Relaxed surfaces of Ti9Mo4Hf12Sn15 (P63/mcm)

Miller indices refer to the conventional cell with roughly a = 8.1 Å, c = 26.9 Å. A slab's termination, or an adsorbate's site, needn't be the most stable one. Unless it was free, the lattice is the bulk crystal's, which may come from another functional.

A (0001) slab (24 Hf, 8 Mo, 30 Sn and 18 Ti atoms), relaxed in RPBE with the first 62 atoms held:
80
Lattice="8.3002 0 0 -4.1501 7.1882 0 0 0 42.7211" pbc="T T F"
Ti 2.187 0 11.608
Sn 5.111 0 11.608
Ti -1.094 1.894 11.608
Sn 1.595 2.762 11.608
Sn -2.555 4.426 11.608
Ti 3.057 5.294 11.608
Mo 4.15 2.396 12.946
Mo 0 4.792 12.946
Sn 3.348 0 14.311
Hf 6.396 0 14.348
Hf 0.952 1.649 14.348
Sn -1.674 2.899 14.311
Sn 2.476 4.289 14.311
Hf -3.198 5.539 14.348
Ti 4.15 2.396 15.716
Ti 0 4.792 15.716
Sn 4.971 0 17.124
Sn 1.665 2.883 17.124
Sn -2.485 4.305 17.124
Hf 1.981 0 17.152
Hf -0.99 1.715 17.152
Hf 3.16 5.473 17.152
Ti 4.15 2.396 18.538
Ti 0 4.792 18.538
Hf 6.319 0 19.924
Hf 0.99 1.715 19.924
Hf -3.16 5.473 19.924
Sn 3.329 0 19.952
Sn -1.665 2.883 19.952
Sn 2.485 4.305 19.952
Ti 4.15 2.396 21.361
Ti 0 4.792 21.361
Hf 1.904 0 22.728
Hf -0.952 1.649 22.728
Hf 3.198 5.539 22.728
Sn 4.953 0 22.765
Sn 1.674 2.899 22.765
Sn -2.476 4.289 22.765
Mo 4.15 2.396 24.13
Mo 0 4.792 24.13
Sn 3.189 0 25.468
Ti 6.113 0 25.468
Ti 1.094 1.894 25.468
Sn -1.595 2.762 25.468
Sn 2.555 4.426 25.468
Ti -3.057 5.294 25.468
Mo 4.15 2.396 26.807
Mo 0 4.792 26.807
Hf 1.904 0 28.209
Sn 4.953 0 28.172
Hf -0.952 1.649 28.209
Sn 1.674 2.899 28.172
Sn -2.476 4.289 28.172
Hf 3.198 5.539 28.209
Ti 4.15 2.396 29.576
Ti 0 4.792 29.576
Sn 3.329 0 30.985
Hf 6.319 0 31.012
Hf 0.99 1.715 31.012
Sn -1.665 2.883 30.985
Sn 2.485 4.305 30.985
Hf -3.16 5.473 31.012
Ti 4.15 2.396 7.867
Sn -1.557 3.061 8.678
Sn 2.278 4.309 8.678
Sn -0.721 7.007 8.678
Hf 6.493 0.091 9.073
Hf 0.982 1.52 9.073
Hf 4.975 5.578 9.073
Mo 4.15 2.396 10.259
Mo 0 4.792 10.339
Ti 0 4.792 32.428
Ti 4.15 2.396 32.476
Hf -0.885 1.645 33.6
Hf 3.168 5.6 33.6
Hf -2.283 7.132 33.6
Sn 4.921 0.114 34.033
Sn 1.788 2.87 34.033
Sn 5.741 4.205 34.033
Ti 0 4.792 34.947

A (0001) slab with Cl added as an adsorbate (1 Cl, 24 Hf, 8 Mo, 30 Sn and 18 Ti atoms), relaxed in RPBE with the first 71 atoms held:
81
Lattice="8.3002 0 0 -4.1501 7.1882 0 0 0 42.7211" pbc="T T F"
Ti 4.15 2.396 6.617
Sn -1.557 3.061 7.428
Sn 2.278 4.309 7.428
Sn -0.721 7.007 7.428
Hf 6.493 0.091 7.823
Hf 0.982 1.52 7.823
Hf 4.975 5.578 7.823
Mo 4.15 2.396 9.009
Mo 0 4.792 9.089
Ti 2.187 0 10.358
Sn 5.111 0 10.358
Ti -1.094 1.894 10.358
Sn 1.595 2.762 10.358
Sn -2.555 4.426 10.358
Ti 3.057 5.294 10.358
Mo 4.15 2.396 11.696
Mo 0 4.792 11.696
Sn 3.348 0 13.061
Hf 6.396 0 13.098
Hf 0.952 1.649 13.098
Sn -1.674 2.899 13.061
Sn 2.476 4.289 13.061
Hf -3.198 5.539 13.098
Ti 4.15 2.396 14.466
Ti 0 4.792 14.466
Hf 1.981 0 15.902
Sn 4.971 0 15.874
Hf -0.99 1.715 15.902
Sn 1.665 2.883 15.874
Sn -2.485 4.305 15.874
Hf 3.16 5.473 15.902
Ti 4.15 2.396 17.288
Ti 0 4.792 17.288
Sn 3.329 0 18.702
Hf 6.319 0 18.674
Hf 0.99 1.715 18.674
Sn -1.665 2.883 18.702
Sn 2.485 4.305 18.702
Hf -3.16 5.473 18.674
Ti 4.15 2.396 20.111
Ti 0 4.792 20.111
Hf 1.904 0 21.478
Sn 4.953 0 21.515
Hf -0.952 1.649 21.478
Sn 1.674 2.899 21.515
Sn -2.476 4.289 21.515
Hf 3.198 5.539 21.478
Mo 4.15 2.396 22.88
Mo 0 4.792 22.88
Sn 3.189 0 24.218
Ti 6.113 0 24.218
Ti 1.094 1.894 24.218
Sn -1.595 2.762 24.218
Sn 2.555 4.426 24.218
Ti -3.057 5.294 24.218
Mo 4.15 2.396 25.557
Mo 0 4.792 25.557
Sn 4.953 0 26.922
Sn 1.674 2.899 26.922
Sn -2.476 4.289 26.922
Hf 1.904 0 26.959
Hf -0.952 1.649 26.959
Hf 3.198 5.539 26.959
Ti 4.15 2.396 28.326
Ti 0 4.792 28.326
Sn 3.329 0 29.735
Sn -1.665 2.883 29.735
Sn 2.485 4.305 29.735
Hf 6.319 0 29.762
Hf 0.99 1.715 29.762
Hf -3.16 5.473 29.762
Ti 4.15 2.396 31.232
Ti 0 4.792 31.153
Hf -0.943 1.779 32.374
Hf 3.081 5.483 32.374
Hf -2.139 7.115 32.374
Sn 4.937 0.113 32.757
Sn 1.779 2.856 32.757
Sn 5.734 4.219 32.757
Ti 0 4.792 33.676
Cl 0 0 34.115

A (0001) slab with Cl added as an adsorbate (1 Cl, 24 Hf, 8 Mo, 30 Sn and 18 Ti atoms), relaxed in RPBE with the first 71 atoms held:
81
Lattice="8.3002 0 0 -4.1501 7.1882 0 0 0 42.7211" pbc="T T F"
Ti 4.15 2.396 6.617
Sn -1.557 3.061 7.428
Sn 2.278 4.309 7.428
Sn -0.721 7.007 7.428
Hf 6.493 0.091 7.823
Hf 0.982 1.52 7.823
Hf 4.975 5.578 7.823
Mo 4.15 2.396 9.009
Mo 0 4.792 9.089
Ti 2.187 0 10.358
Sn 5.111 0 10.358
Ti -1.094 1.894 10.358
Sn 1.595 2.762 10.358
Sn -2.555 4.426 10.358
Ti 3.057 5.294 10.358
Mo 4.15 2.396 11.696
Mo 0 4.792 11.696
Sn 3.348 0 13.061
Hf 6.396 0 13.098
Hf 0.952 1.649 13.098
Sn -1.674 2.899 13.061
Sn 2.476 4.289 13.061
Hf -3.198 5.539 13.098
Ti 4.15 2.396 14.466
Ti 0 4.792 14.466
Hf 1.981 0 15.902
Sn 4.971 0 15.874
Hf -0.99 1.715 15.902
Sn 1.665 2.883 15.874
Sn -2.485 4.305 15.874
Hf 3.16 5.473 15.902
Ti 4.15 2.396 17.288
Ti 0 4.792 17.288
Sn 3.329 0 18.702
Hf 6.319 0 18.674
Hf 0.99 1.715 18.674
Sn -1.665 2.883 18.702
Sn 2.485 4.305 18.702
Hf -3.16 5.473 18.674
Ti 4.15 2.396 20.111
Ti 0 4.792 20.111
Hf 1.904 0 21.478
Sn 4.953 0 21.515
Hf -0.952 1.649 21.478
Sn 1.674 2.899 21.515
Sn -2.476 4.289 21.515
Hf 3.198 5.539 21.478
Mo 4.15 2.396 22.88
Mo 0 4.792 22.88
Sn 3.189 0 24.218
Ti 6.113 0 24.218
Ti 1.094 1.894 24.218
Sn -1.595 2.762 24.218
Sn 2.555 4.426 24.218
Ti -3.057 5.294 24.218
Mo 4.15 2.396 25.557
Mo 0 4.792 25.557
Sn 4.953 0 26.922
Sn 1.674 2.899 26.922
Sn -2.476 4.289 26.922
Hf 1.904 0 26.959
Hf -0.952 1.649 26.959
Hf 3.198 5.539 26.959
Ti 4.15 2.396 28.326
Ti 0 4.792 28.326
Sn 3.329 0 29.735
Sn -1.665 2.883 29.735
Sn 2.485 4.305 29.735
Hf 6.319 0 29.762
Hf 0.99 1.715 29.762
Hf -3.16 5.473 29.762
Ti 4.163 2.426 31.221
Ti -0.003 4.773 31.198
Hf 7.37 1.601 32.328
Hf -2.346 7.085 32.328
Sn 1.719 2.763 32.648
Hf 3.054 5.507 32.63
Sn 4.851 0.119 32.66
Sn 5.785 4.194 32.838
Ti 0.151 4.816 33.801
Cl 2.246 5.092 35.111

A (0001) slab with Cl added as an adsorbate (1 Cl, 24 Hf, 8 Mo, 30 Sn and 18 Ti atoms), relaxed in RPBE with the first 71 atoms held:
81
Lattice="8.3002 0 0 -4.1501 7.1882 0 0 0 42.7211" pbc="T T F"
Ti 0 4.792 6.524
Sn 4.921 0.114 7.438
Sn 1.788 2.87 7.438
Sn 5.741 4.205 7.438
Hf -0.885 1.645 7.871
Hf 3.168 5.6 7.871
Hf -2.283 7.132 7.871
Ti 4.15 2.396 8.995
Ti 0 4.792 9.043
Sn 3.329 0 10.486
Hf 6.319 0 10.459
Hf 0.99 1.715 10.459
Sn -1.665 2.883 10.486
Sn 2.485 4.305 10.486
Hf -3.16 5.473 10.459
Ti 4.15 2.396 11.895
Ti 0 4.792 11.895
Hf 1.904 0 13.262
Sn 4.953 0 13.299
Hf -0.952 1.649 13.262
Sn 1.674 2.899 13.299
Sn -2.476 4.289 13.299
Hf 3.198 5.539 13.262
Mo 4.15 2.396 14.664
Mo 0 4.792 14.664
Sn 3.189 0 16.003
Ti 6.113 0 16.003
Ti 1.094 1.894 16.003
Sn -1.595 2.762 16.003
Sn 2.555 4.426 16.003
Ti -3.057 5.294 16.003
Mo 4.15 2.396 17.341
Mo 0 4.792 17.341
Hf 1.904 0 18.743
Sn 4.953 0 18.706
Hf -0.952 1.649 18.743
Sn 1.674 2.899 18.706
Sn -2.476 4.289 18.706
Hf 3.198 5.539 18.743
Ti 4.15 2.396 20.111
Ti 0 4.792 20.111
Sn 3.329 0 21.519
Hf 6.319 0 21.547
Hf 0.99 1.715 21.547
Sn -1.665 2.883 21.519
Sn 2.485 4.305 21.519
Hf -3.16 5.473 21.547
Ti 4.15 2.396 22.933
Ti 0 4.792 22.933
Hf 1.981 0 24.319
Sn 4.971 0 24.347
Hf -0.99 1.715 24.319
Sn 1.665 2.883 24.347
Sn -2.485 4.305 24.347
Hf 3.16 5.473 24.319
Ti 4.15 2.396 25.755
Ti 0 4.792 25.755
Hf 6.396 0 27.123
Hf 0.952 1.649 27.123
Hf -3.198 5.539 27.123
Sn 3.348 0 27.16
Sn -1.674 2.899 27.16
Sn 2.476 4.289 27.16
Mo 4.15 2.396 28.525
Mo 0 4.792 28.525
Ti 2.187 0 29.863
Sn 5.111 0 29.863
Ti -1.094 1.894 29.863
Sn 1.595 2.762 29.863
Sn -2.555 4.426 29.863
Ti 3.057 5.294 29.863
Mo 0.015 4.782 31.134
Mo 4.12 2.427 31.236
Hf 6.563 0.172 32.377
Hf -3.258 5.677 32.372
Hf 1.099 1.64 32.622
Sn 2.397 4.449 32.631
Sn -0.648 7.045 32.688
Sn -1.616 3.085 32.797
Ti 4.039 2.402 33.749
Cl 1.962 2.103 35.095

A (0001) slab with Cl added as an adsorbate (1 Cl, 24 Hf, 8 Mo, 30 Sn and 18 Ti atoms), relaxed in RPBE with the first 71 atoms held:
81
Lattice="8.3002 0 0 -4.1501 7.1882 0 0 0 42.7211" pbc="T T F"
Ti 4.15 2.396 6.617
Sn -1.557 3.061 7.428
Sn 2.278 4.309 7.428
Sn -0.721 7.007 7.428
Hf 6.493 0.091 7.823
Hf 0.982 1.52 7.823
Hf 4.975 5.578 7.823
Mo 4.15 2.396 9.009
Mo 0 4.792 9.089
Ti 2.187 0 10.358
Sn 5.111 0 10.358
Ti -1.094 1.894 10.358
Sn 1.595 2.762 10.358
Sn -2.555 4.426 10.358
Ti 3.057 5.294 10.358
Mo 4.15 2.396 11.696
Mo 0 4.792 11.696
Sn 3.348 0 13.061
Hf 6.396 0 13.098
Hf 0.952 1.649 13.098
Sn -1.674 2.899 13.061
Sn 2.476 4.289 13.061
Hf -3.198 5.539 13.098
Ti 4.15 2.396 14.466
Ti 0 4.792 14.466
Hf 1.981 0 15.902
Sn 4.971 0 15.874
Hf -0.99 1.715 15.902
Sn 1.665 2.883 15.874
Sn -2.485 4.305 15.874
Hf 3.16 5.473 15.902
Ti 4.15 2.396 17.288
Ti 0 4.792 17.288
Sn 3.329 0 18.702
Hf 6.319 0 18.674
Hf 0.99 1.715 18.674
Sn -1.665 2.883 18.702
Sn 2.485 4.305 18.702
Hf -3.16 5.473 18.674
Ti 4.15 2.396 20.111
Ti 0 4.792 20.111
Hf 1.904 0 21.478
Sn 4.953 0 21.515
Hf -0.952 1.649 21.478
Sn 1.674 2.899 21.515
Sn -2.476 4.289 21.515
Hf 3.198 5.539 21.478
Mo 4.15 2.396 22.88
Mo 0 4.792 22.88
Sn 3.189 0 24.218
Ti 6.113 0 24.218
Ti 1.094 1.894 24.218
Sn -1.595 2.762 24.218
Sn 2.555 4.426 24.218
Ti -3.057 5.294 24.218
Mo 4.15 2.396 25.557
Mo 0 4.792 25.557
Sn 4.953 0 26.922
Sn 1.674 2.899 26.922
Sn -2.476 4.289 26.922
Hf 1.904 0 26.959
Hf -0.952 1.649 26.959
Hf 3.198 5.539 26.959
Ti 4.15 2.396 28.326
Ti 0 4.792 28.326
Sn 3.329 0 29.735
Sn -1.665 2.883 29.735
Sn 2.485 4.305 29.735
Hf 6.319 0 29.762
Hf 0.99 1.715 29.762
Hf -3.16 5.473 29.762
Ti 0 4.792 31.131
Ti 4.15 2.396 31.267
Hf -0.906 1.645 32.362
Hf 3.178 5.582 32.362
Hf -2.274 7.15 32.362
Sn 4.927 0.068 32.768
Sn 1.745 2.887 32.768
Sn 5.778 4.234 32.77
Ti 0.001 4.792 33.912
Cl 0.022 4.789 36.156

A (0001) slab with OH added as an adsorbate (1 H, 24 Hf, 8 Mo, 1 O, 30 Sn and 18 Ti atoms), relaxed in RPBE with the first 71 atoms held:
82
Lattice="8.3002 0 0 -4.1501 7.1882 0 0 0 42.7211" pbc="T T F"
Ti 4.15 2.396 6.617
Sn -1.557 3.061 7.428
Sn 2.278 4.309 7.428
Sn -0.721 7.007 7.428
Hf 6.493 0.091 7.823
Hf 0.982 1.52 7.823
Hf 4.975 5.578 7.823
Mo 4.15 2.396 9.009
Mo 0 4.792 9.089
Ti 2.187 0 10.358
Sn 5.111 0 10.358
Ti -1.094 1.894 10.358
Sn 1.595 2.762 10.358
Sn -2.555 4.426 10.358
Ti 3.057 5.294 10.358
Mo 4.15 2.396 11.696
Mo 0 4.792 11.696
Sn 3.348 0 13.061
Hf 6.396 0 13.098
Hf 0.952 1.649 13.098
Sn -1.674 2.899 13.061
Sn 2.476 4.289 13.061
Hf -3.198 5.539 13.098
Ti 4.15 2.396 14.466
Ti 0 4.792 14.466
Hf 1.981 0 15.902
Sn 4.971 0 15.874
Hf -0.99 1.715 15.902
Sn 1.665 2.883 15.874
Sn -2.485 4.305 15.874
Hf 3.16 5.473 15.902
Ti 4.15 2.396 17.288
Ti 0 4.792 17.288
Sn 3.329 0 18.702
Hf 6.319 0 18.674
Hf 0.99 1.715 18.674
Sn -1.665 2.883 18.702
Sn 2.485 4.305 18.702
Hf -3.16 5.473 18.674
Ti 4.15 2.396 20.111
Ti 0 4.792 20.111
Hf 1.904 0 21.478
Sn 4.953 0 21.515
Hf -0.952 1.649 21.478
Sn 1.674 2.899 21.515
Sn -2.476 4.289 21.515
Hf 3.198 5.539 21.478
Mo 4.15 2.396 22.88
Mo 0 4.792 22.88
Sn 3.189 0 24.218
Ti 6.113 0 24.218
Ti 1.094 1.894 24.218
Sn -1.595 2.762 24.218
Sn 2.555 4.426 24.218
Ti -3.057 5.294 24.218
Mo 4.15 2.396 25.557
Mo 0 4.792 25.557
Sn 4.953 0 26.922
Sn 1.674 2.899 26.922
Sn -2.476 4.289 26.922
Hf 1.904 0 26.959
Hf -0.952 1.649 26.959
Hf 3.198 5.539 26.959
Ti 4.15 2.396 28.326
Ti 0 4.792 28.326
Sn 3.329 0 29.735
Sn -1.665 2.883 29.735
Sn 2.485 4.305 29.735
Hf 6.319 0 29.762
Hf 0.99 1.715 29.762
Hf -3.16 5.473 29.762
Ti 0 4.792 31.14
Ti 4.15 2.396 31.208
Hf -0.918 1.736 32.354
Hf 3.105 5.525 32.354
Hf -2.188 7.115 32.354
Sn 4.906 0.128 32.789
Sn 1.808 2.875 32.79
Sn 5.736 4.185 32.789
O 0 0 33.472
Ti 0 4.792 33.651
H 0 0.001 34.443

A (0001) slab with OH added as an adsorbate (1 H, 24 Hf, 8 Mo, 1 O, 30 Sn and 18 Ti atoms), relaxed in RPBE with the first 71 atoms held:
82
Lattice="8.3002 0 0 -4.1501 7.1882 0 0 0 42.7211" pbc="T T F"
Ti 0 4.792 6.524
Sn 4.921 0.114 7.438
Sn 1.788 2.87 7.438
Sn 5.741 4.205 7.438
Hf -0.885 1.645 7.871
Hf 3.168 5.6 7.871
Hf -2.283 7.132 7.871
Ti 4.15 2.396 8.995
Ti 0 4.792 9.043
Sn 3.329 0 10.486
Hf 6.319 0 10.459
Hf 0.99 1.715 10.459
Sn -1.665 2.883 10.486
Sn 2.485 4.305 10.486
Hf -3.16 5.473 10.459
Ti 4.15 2.396 11.895
Ti 0 4.792 11.895
Hf 1.904 0 13.262
Sn 4.953 0 13.299
Hf -0.952 1.649 13.262
Sn 1.674 2.899 13.299
Sn -2.476 4.289 13.299
Hf 3.198 5.539 13.262
Mo 4.15 2.396 14.664
Mo 0 4.792 14.664
Sn 3.189 0 16.003
Ti 6.113 0 16.003
Ti 1.094 1.894 16.003
Sn -1.595 2.762 16.003
Sn 2.555 4.426 16.003
Ti -3.057 5.294 16.003
Mo 4.15 2.396 17.341
Mo 0 4.792 17.341
Hf 1.904 0 18.743
Sn 4.953 0 18.706
Hf -0.952 1.649 18.743
Sn 1.674 2.899 18.706
Sn -2.476 4.289 18.706
Hf 3.198 5.539 18.743
Ti 4.15 2.396 20.111
Ti 0 4.792 20.111
Sn 3.329 0 21.519
Hf 6.319 0 21.547
Hf 0.99 1.715 21.547
Sn -1.665 2.883 21.519
Sn 2.485 4.305 21.519
Hf -3.16 5.473 21.547
Ti 4.15 2.396 22.933
Ti 0 4.792 22.933
Hf 1.981 0 24.319
Sn 4.971 0 24.347
Hf -0.99 1.715 24.319
Sn 1.665 2.883 24.347
Sn -2.485 4.305 24.347
Hf 3.16 5.473 24.319
Ti 4.15 2.396 25.755
Ti 0 4.792 25.755
Hf 6.396 0 27.123
Hf 0.952 1.649 27.123
Hf -3.198 5.539 27.123
Sn 3.348 0 27.16
Sn -1.674 2.899 27.16
Sn 2.476 4.289 27.16
Mo 4.15 2.396 28.525
Mo 0 4.792 28.525
Ti 2.187 0 29.863
Sn 5.111 0 29.863
Ti -1.094 1.894 29.863
Sn 1.595 2.762 29.863
Sn -2.555 4.426 29.863
Ti 3.057 5.294 29.863
Mo 0 4.792 31.141
Mo 4.15 2.396 31.203
Hf 6.369 0.112 32.425
Hf 1.063 1.616 32.425
Hf 5.018 5.459 32.425
Sn -1.546 3.068 32.83
Sn 2.267 4.315 32.83
Sn -0.72 6.994 32.83
O 0 0 33.547
Ti 4.15 2.396 33.596
H 0 0 34.519

A (0001) slab with OH added as an adsorbate (1 H, 24 Hf, 8 Mo, 1 O, 30 Sn and 18 Ti atoms), relaxed in RPBE with the first 71 atoms held:
82
Lattice="8.3002 0 0 -4.1501 7.1882 0 0 0 42.7211" pbc="T T F"
Ti 4.15 2.396 6.617
Sn -1.557 3.061 7.428
Sn 2.278 4.309 7.428
Sn -0.721 7.007 7.428
Hf 6.493 0.091 7.823
Hf 0.982 1.52 7.823
Hf 4.975 5.578 7.823
Mo 4.15 2.396 9.009
Mo 0 4.792 9.089
Ti 2.187 0 10.358
Sn 5.111 0 10.358
Ti -1.094 1.894 10.358
Sn 1.595 2.762 10.358
Sn -2.555 4.426 10.358
Ti 3.057 5.294 10.358
Mo 4.15 2.396 11.696
Mo 0 4.792 11.696
Sn 3.348 0 13.061
Hf 6.396 0 13.098
Hf 0.952 1.649 13.098
Sn -1.674 2.899 13.061
Sn 2.476 4.289 13.061
Hf -3.198 5.539 13.098
Ti 4.15 2.396 14.466
Ti 0 4.792 14.466
Hf 1.981 0 15.902
Sn 4.971 0 15.874
Hf -0.99 1.715 15.902
Sn 1.665 2.883 15.874
Sn -2.485 4.305 15.874
Hf 3.16 5.473 15.902
Ti 4.15 2.396 17.288
Ti 0 4.792 17.288
Sn 3.329 0 18.702
Hf 6.319 0 18.674
Hf 0.99 1.715 18.674
Sn -1.665 2.883 18.702
Sn 2.485 4.305 18.702
Hf -3.16 5.473 18.674
Ti 4.15 2.396 20.111
Ti 0 4.792 20.111
Hf 1.904 0 21.478
Sn 4.953 0 21.515
Hf -0.952 1.649 21.478
Sn 1.674 2.899 21.515
Sn -2.476 4.289 21.515
Hf 3.198 5.539 21.478
Mo 4.15 2.396 22.88
Mo 0 4.792 22.88
Sn 3.189 0 24.218
Ti 6.113 0 24.218
Ti 1.094 1.894 24.218
Sn -1.595 2.762 24.218
Sn 2.555 4.426 24.218
Ti -3.057 5.294 24.218
Mo 4.15 2.396 25.557
Mo 0 4.792 25.557
Sn 4.953 0 26.922
Sn 1.674 2.899 26.922
Sn -2.476 4.289 26.922
Hf 1.904 0 26.959
Hf -0.952 1.649 26.959
Hf 3.198 5.539 26.959
Ti 4.15 2.396 28.326
Ti 0 4.792 28.326
Sn 3.329 0 29.735
Sn -1.665 2.883 29.735
Sn 2.485 4.305 29.735
Hf 6.319 0 29.762
Hf 0.99 1.715 29.762
Hf -3.16 5.473 29.762
Ti 0 4.792 31.119
Ti 4.15 2.396 31.273
Hf -0.91 1.644 32.358
Hf 3.181 5.58 32.357
Hf -2.273 7.154 32.357
Sn 4.928 0.062 32.773
Sn 1.739 2.889 32.772
Sn 5.782 4.238 32.773
Ti 0 4.791 33.949
O 0.001 4.781 35.762
H 0.004 4.749 36.725
